Relaxed surfaces of AgK7V8CrTe7O48 (P3)

Miller indices refer to the conventional cell with roughly a = 10.2 Å, c = 11.6 Å. A slab's termination, or an adsorbate's site, needn't be the most stable one. Unless it was free, the lattice is the bulk crystal's, which may come from another functional.

A (01-11) slab (2 Ag, 2 Cr, 14 K, 96 O, 14 Te and 16 V atoms), relaxed in r2SCAN with the first 57 atoms held:
144
Lattice="10.1814 0 0 -5.0907 14.6077 0 0 0 28.4945" pbc="T T F"
O 0.9 9.515 11.513
Te 0 1.237 11.916
Te 5.073 1.273 11.901
V -2.486 8.264 12.094
O 0.993 2.888 12.218
O 6.075 2.93 12.196
V 2.537 8.318 12.165
O 3.456 10.008 12.304
O -1.491 10.134 12.329
Ag 5.091 5.311 12.518
K -0.011 5.392 12.58
K -2.65 12.66 12.567
K 2.655 12.655 12.56
O 6.662 0.624 12.736
O 1.59 0.61 12.76
O 4.111 7.708 12.825
O -1.007 7.887 12.824
Cr 0 9.689 12.889
V 2.535 2.275 12.996
V 7.625 2.253 12.967
Te 5.109 9.429 13.056
O 4.049 1.203 13.507
O 9.131 1.174 13.505
O 3.132 3.949 13.541
O 8.2 3.901 13.533
O 1.491 8.392 13.491
O 6.687 8.387 13.598
O 0.591 11.074 13.572
O 5.619 11.154 13.685
O 2.005 2.207 14.826
O 7.076 2.189 14.81
O 6.065 4.978 14.901
O -0.483 9.446 14.883
O 4.553 9.404 14.942
O 0.983 4.932 15.036
O -1.491 12.063 15.018
O 3.596 12.165 15.019
Te 2.563 3.934 15.416
Te 7.635 3.916 15.392
V -0.052 10.917 15.598
V 5.091 11.039 15.554
O -1.496 5.468 15.744
O 3.572 5.564 15.729
O -4.124 12.716 15.748
O 0.937 12.704 15.771
K -0.005 0.598 15.93
K 5.091 0.657 16.041
K -2.455 7.969 15.985
K 2.466 7.958 15.97
O 4.148 3.278 16.249
O -0.969 3.176 16.281
O 1.556 10.414 16.275
O -3.544 10.458 16.334
V 5.112 4.925 16.496
Te -2.534 12.122 16.613
Te 2.515 12.103 16.587
V 0 4.676 16.685
O -2.735 11.563 7.504
O 2.28 11.55 7.556
O -0.241 4.325 7.772
O 4.77 4.225 7.95
O -4.035 14.068 8.016
O 1.054 14.075 8.041
O 3.707 6.689 8.098
O -1.407 6.754 8.055
O -1.502 14.591 8.549
O 1.018 7.301 8.649
Te -2.521 12.95 8.613
Te 2.549 12.947 8.64
O 3.587 14.587 8.554
V -0.003 5.609 8.71
O 6.081 7.271 8.735
K -0.041 9.77 8.71
K 2.616 2.68 8.778
K 7.753 2.675 8.768
V 5.052 5.547 8.825
K 5.122 9.791 8.961
O 6.735 5.029 9.383
O 1.635 5.078 9.383
O -0.913 12.418 9.476
O 4.173 12.418 9.47
V 0.018 14.128 9.506
V 5.118 14.127 9.478
Te 7.665 6.714 9.584
Te 2.568 6.769 9.601
O 0.57 1.178 10.016
O 5.654 1.193 10.014
O -3.61 12.969 10.139
O -1.009 5.577 10.196
O -1.95 8.418 10.231
O 3.098 8.473 10.204
O 1.484 12.997 10.184
O 4.086 5.606 10.328
O 4.535 14.122 11.321
O -0.595 14.153 11.321
O 3.502 2.299 11.405
O 8.615 2.269 11.4
O 7.059 6.7 11.509
O 1.903 6.788 11.461
O 6.145 9.467 11.488
O 6.606 3.827 16.992
O 1.553 3.773 17.08
O 0.507 6.469 17.143
O 5.683 6.522 17.113
O 4.081 11.029 17.094
O -0.979 10.987 17.156
O -1.967 13.799 17.231
O 3.125 13.766 17.272
O 6.161 0.304 18.439
O -0.585 4.759 18.425
O 4.553 4.802 18.354
O 3.583 7.669 18.383
O -1.518 7.753 18.45
O 1.002 0.373 18.468
O -3.16 12.1 18.48
O 1.938 12.059 18.504
Te 5.094 6.522 19.001
Te -0.032 6.567 18.991
Ag 0.35 10.375 19.008
V 2.571 13.674 19.125
O 3.402 0.813 19.211
O 8.642 0.802 19.164
V -2.61 13.704 19.16
O 0.949 8.243 19.261
O 6.016 8.19 19.279
K 7.382 3.368 19.59
K 2.607 3.461 19.674
Cr -0.045 0.277 19.75
K 5.018 10.606 19.768
Te 5.068 0.252 19.943
O 6.647 5.921 19.893
O 1.534 5.967 19.864
V 2.614 7.633 19.885
V -2.524 7.634 19.958
O -1.045 13.207 19.987
O 4.061 13.288 19.959
O -3.708 13.67 20.435
O 3.963 6.447 20.517
O -1.111 6.482 20.536
O 1.512 13.747 20.542
O 0.311 1.346 20.845
O 2.901 8.902 20.819
O -2.353 8.823 20.998
O 5.342 1.631 21.054

A (01-11) slab (2 Ag, 2 Cr, 14 K, 96 O, 14 Te and 16 V atoms), relaxed in r2SCAN with the first 57 atoms held:
144
Lattice="10.1814 0 0 -5.0907 14.6077 0 0 0 28.5561" pbc="T T F"
Te -2.546 13.201 11.862
Te 2.563 13.219 11.886
V 0 5.717 12.024
V 5.039 5.594 12.068
O 3.595 0.146 12.215
O 8.663 0.242 12.2
O 0.966 7.394 12.219
O 6.027 7.382 12.241
K 7.556 2.636 12.44
K -0.005 9.884 12.4
K 2.636 2.647 12.455
K 5.091 9.942 12.512
O 6.647 5.091 12.745
O 4.148 12.563 12.719
O 1.546 5.136 12.805
O -0.969 12.462 12.752
V 5.112 14.21 12.966
Te 2.557 6.8 13.083
Te 7.606 6.78 13.057
V 0 13.961 13.156
O -1.008 5.699 13.547
O -3.577 13.135 13.467
O 0.575 1.248 13.552
O 5.604 1.174 13.572
O 4.116 5.664 13.625
O 1.547 13.066 13.55
O -1.965 8.449 13.746
O 3.097 8.487 13.701
O 4.551 14.12 14.81
O 3.5 2.313 14.936
O 8.613 2.287 14.924
O 1.938 6.76 14.95
O -0.578 14.079 14.888
O 7.046 6.689 14.978
O 0.9 9.515 15.013
O 6.148 9.466 14.994
Te 0 1.237 15.416
Te 5.073 1.273 15.402
V -2.486 8.264 15.594
O 0.993 2.888 15.718
O 6.075 2.93 15.696
V 2.537 8.318 15.665
O 3.456 10.008 15.805
O -1.491 10.134 15.83
Ag 5.091 5.311 16.018
K -0.011 5.392 16.08
K -2.65 12.66 16.067
K 2.655 12.655 16.06
O 6.662 0.624 16.236
O 1.59 0.61 16.26
O 4.111 7.708 16.325
O -1.007 7.887 16.324
Cr 0 9.689 16.39
V 2.535 2.275 16.496
V 7.625 2.253 16.467
Te 5.109 9.429 16.556
O 1.491 8.392 16.992
O -0.213 9.029 7.414
O 4.804 8.982 7.457
O 2.395 1.821 7.713
O 7.148 1.862 7.692
O -1.506 11.528 7.931
O 1.205 4.271 8.008
O 3.579 11.506 7.972
O 6.125 4.324 8.057
Te 0.006 10.414 8.523
Te 5.09 10.368 8.549
O -4.071 12.02 8.498
O 1.032 12.058 8.522
O 3.669 4.893 8.606
V 2.59 3.087 8.653
V 7.537 3.077 8.68
O -1.564 4.738 8.652
K 5.2 0.273 8.923
K -2.397 7.29 8.956
K 2.51 7.325 8.962
O 9.267 2.454 9.18
O 4.199 2.733 9.321
Cr 5.071 4.387 9.335
O 6.717 9.833 9.362
O 1.615 9.865 9.38
V -2.543 11.566 9.38
V 2.565 11.552 9.424
Te 0.028 4.139 9.483
Ag 9.841 0.361 9.565
O -1.083 10.384 10.044
O -1.95 13.174 9.981
O 3.155 13.218 9.996
O 1.529 2.99 10.107
O 6.611 2.985 10.066
O 5.618 5.784 10.114
O 4.018 10.387 10.087
O 0.552 5.853 10.155
O -3.147 11.516 11.242
O 1.986 11.52 11.269
O -0.558 4.12 11.382
O 4.592 4.13 11.362
O -4.109 14.28 11.374
O 3.586 6.756 11.49
O -1.497 6.857 11.489
O 0.988 14.218 11.49
O 4.052 1.187 17.009
O 9.136 1.161 17.008
O 8.215 3.872 17.035
O 3.141 3.91 17.063
O 6.692 8.417 17.129
O 0.6 11.073 17.075
O 5.622 11.149 17.193
O 6.116 5.069 18.226
O 2.001 2.209 18.344
O 7.075 2.19 18.325
O -1.495 12.13 18.349
O 1.071 5.103 18.372
O -0.469 9.452 18.408
O 3.608 12.269 18.416
O 4.527 9.447 18.469
Te 7.643 3.923 18.909
Te 2.568 3.932 18.966
V 5.045 11.083 19.046
O -1.58 5.587 19.116
V -0.063 10.962 19.054
O -4.165 12.8 19.085
O 0.889 12.752 19.066
O 3.493 5.621 19.189
K -0.056 0.794 19.592
K 5.044 0.786 19.61
K 2.354 7.947 19.617
V 5.166 5.106 19.749
K -2.567 7.983 19.715
O -0.985 3.337 19.82
O 4.146 3.373 19.826
V 0.047 5.026 19.841
O 1.523 10.543 19.898
Te -2.549 12.232 19.891
Te 2.485 12.24 19.92
O -3.591 10.606 19.967
O 6.537 3.961 20.433
O 1.445 3.894 20.489
O -1.06 11.055 20.506
O 4.016 11.111 20.496
O 5.466 6.408 20.64
O 0.24 6.304 20.794
O -2.222 13.624 20.965
O 2.733 13.592 21.064

A (10-11) slab (2 Ag, 2 Cr, 14 K, 96 O, 14 Te and 16 V atoms), relaxed in r2SCAN with the first 60 atoms held:
144
Lattice="10.1814 0 0 5.0907 14.6077 0 0 0 28.4548" pbc="T T F"
O 1.59 2.443 11.548
O 4.083 9.678 11.54
O 6.662 2.47 11.554
V 12.786 10.483 11.704
V 7.628 10.429 11.775
Te 10.181 3.426 11.922
Te 5.073 3.45 11.953
O 11.778 9.069 12.231
O 6.581 9.173 12.207
O 4.049 1.885 12.321
O 9.131 1.879 12.293
K 5.086 13.997 12.396
K 2.636 6.658 12.476
K 7.556 6.67 12.461
K 10.181 13.905 12.483
O 11.238 11.387 12.698
O 3.5 4.18 12.828
O 8.613 4.184 12.799
O 5.99 11.382 12.751
Te 10.2 9.874 13.086
V 2.535 2.668 13.214
V 7.625 2.69 13.186
Cr 5.091 10.104 13.292
O 8.547 10.754 13.439
O 2.005 0.888 13.645
O 7.076 0.899 13.623
O 6.075 3.615 13.628
O 11.175 3.583 13.593
O 4.607 8.12 13.598
O 9.643 8.052 13.574
O 13.781 10.764 13.568
O 5.682 9.823 14.81
O 8.2 2.592 14.925
O 6.647 7.042 14.907
O 10.709 9.736 14.917
O 3.132 2.597 14.973
O 11.728 6.997 14.966
O 14.303 14.358 14.973
O 9.238 14.417 15.062
V 5.039 7.831 15.208
V 10.181 7.906 15.314
Te 7.635 0.807 15.444
Te 2.563 0.789 15.467
O 4.116 6.351 15.697
O 9.173 6.435 15.709
O 6.638 13.753 15.772
O 11.695 13.852 15.815
Ag 5.091 3.952 16.006
K 10.171 3.914 16.101
K 7.746 11.226 16.056
K 12.622 11.221 16.063
O 3.6 8.699 16.154
O 0.983 1.425 16.325
O 6.065 1.567 16.333
O 8.687 8.726 16.252
V 5.091 14.376 16.526
Te 2.557 7.181 16.643
Te 7.606 7.2 16.618
V 5.112 0.018 16.714
O 6.027 8.149 16.975
O 7.693 7.536 7.335
O 2.863 7.691 7.45
O 0.391 0.154 7.595
O 5.481 0.177 7.64
O 9.133 5.138 8.03
O 4.026 5.17 8.033
O 6.613 12.324 7.992
O 11.695 12.361 7.971
K 5.245 9.371 8.355
O 6.583 4.599 8.597
O 11.679 4.714 8.579
Te 7.6 6.243 8.562
Te 2.528 6.354 8.586
O 4.169 11.824 8.594
V 5.226 13.52 8.575
V 10.312 13.514 8.58
O 9.28 11.743 8.669
K 2.368 1.849 8.963
K 7.465 1.877 8.967
Ag 10.211 9.63 9.182
O 8.662 14.048 9.199
O 13.766 14.104 9.242
O 6.009 6.805 9.447
O 11.085 6.931 9.401
V 5.041 5.128 9.489
V 10.158 5.187 9.51
Te 7.711 12.395 9.533
Te 12.812 12.447 9.496
O 9.609 3.496 10.041
O 12.179 10.619 10.007
O 4.502 3.475 10.058
O 3.597 6.312 10.124
O 8.699 6.34 10.093
O 7.048 10.611 10.058
O 6.207 13.64 10.051
O 11.296 13.612 10.073
O 10.75 5.166 11.327
O 13.339 12.295 11.327
O 5.615 5.168 11.354
O 9.208 9.609 11.383
O 8.184 12.313 11.362
O 8.676 0.901 17.039
O 11.146 8.159 17.003
O 3.562 0.936 17.127
O 1.927 5.391 17.086
O 7.051 5.366 17.083
O 4.481 12.778 17.121
O 9.636 12.847 17.148
O 4.057 4.213 18.177
O 3.111 7.035 18.44
O 8.204 6.975 18.433
O 11.642 11.532 18.43
O 6.543 11.584 18.391
O 5.611 14.469 18.399
O 10.719 14.522 18.469
O 9.178 4.214 18.634
V 2.465 5.13 18.814
V 7.693 5.175 18.795
O 6.704 3.645 18.883
O 1.438 3.816 19.03
Te 5.051 12.742 19.016
Te 10.137 12.715 19.002
O 9.171 11.051 19.215
O 4.105 11.065 19.257
K 5.181 8.557 19.543
K 10.349 8.689 19.529
K 7.625 1.175 19.635
K 2.59 1.192 19.698
Te 5.072 4.251 19.789
O 6.179 5.78 19.901
O 11.253 6.022 19.922
V 7.535 11.606 19.884
V 12.644 11.605 19.911
O 8.587 13.309 19.902
O 13.669 13.321 19.906
Cr 10.125 4.789 20.096
O 3.525 5.209 20.359
O 8.692 5.558 20.48
O 6.168 12.778 20.54
O 11.248 12.773 20.528
O 4.957 2.772 20.796
O 7.271 10.329 20.813
O 12.389 10.348 20.87
O 10.418 3.823 21.291

A (0001) slab (1 Ag, 1 Cr, 7 K, 48 O, 7 Te and 8 V atoms), relaxed in r2SCAN with the first 28 atoms held:
72
Lattice="10.1814 0 0 -5.0907 8.8173 0 0 0 27.2064" pbc="T T F"
O 6.084 1.702 11.846
O 3.523 2.698 11.846
O 0.513 4.447 11.775
O 5.666 4.418 11.846
O -1.496 6.15 11.775
O 0.983 7.038 11.775
O 3.11 0.041 11.86
O 8.222 0.006 11.893
O 0.985 1.694 11.893
O 8.591 2.672 11.86
O 3.572 6.104 11.86
O 6.065 7.118 11.893
Ag 0 0 13.597
K -2.455 4.449 13.624
K 2.466 4.467 13.624
K -0.011 8.719 13.624
O -0.975 1.695 15.323
O 4.111 7.126 15.323
O -3.136 8.815 15.323
O 4.082 1.736 15.397
O 1.556 2.742 15.397
O 6.637 2.668 15.397
O 4.553 4.414 15.397
O -3.494 6.099 15.397
O 1.938 8.794 15.397
O -0.483 4.436 15.466
O 1.491 6.181 15.466
O -1.007 7.018 15.466
K 2.603 4.315 8.116
K 7.555 4.428 8.114
O -0.536 4.415 9.609
O 1.56 6.104 9.634
O -0.977 7.059 9.612
O 7.093 0.042 9.726
O 1.985 0.068 9.72
O 4.011 1.745 9.675
O 9.114 1.718 9.702
O 1.552 2.661 9.727
O 6.67 2.658 9.699
O 4.594 4.451 9.687
O 6.613 6.136 9.738
O 4.148 7.033 9.718
V 0 5.891 10.621
Te 5.085 2.925 10.734
Te 2.573 7.349 10.74
Te -2.539 7.382 10.74
V 7.628 1.44 10.829
V 2.538 1.476 10.837
Te -0.027 2.917 10.772
V 5.11 5.89 10.926
V -0.054 2.978 16.224
V 2.524 7.274 16.222
V -2.488 7.364 16.194
V 5.092 2.961 16.412
Te 2.534 1.485 16.529
Te 7.644 1.456 16.527
Te 5.097 5.894 16.548
Cr -0.004 5.843 16.871
O 0.957 1.747 17.516
O -1.46 2.713 17.478
O 5.635 4.354 17.545
O 3.469 6.191 17.487
O -4.037 7.12 17.515
O -1.994 8.738 17.484
O 3.052 8.772 17.55
O 6.068 1.763 17.559
O 3.621 2.658 17.581
O 0.581 4.478 17.565
O -1.475 6.063 17.569
O 0.92 7.062 17.556
K 5.053 0.085 19.111
K 5.077 8.814 19.072
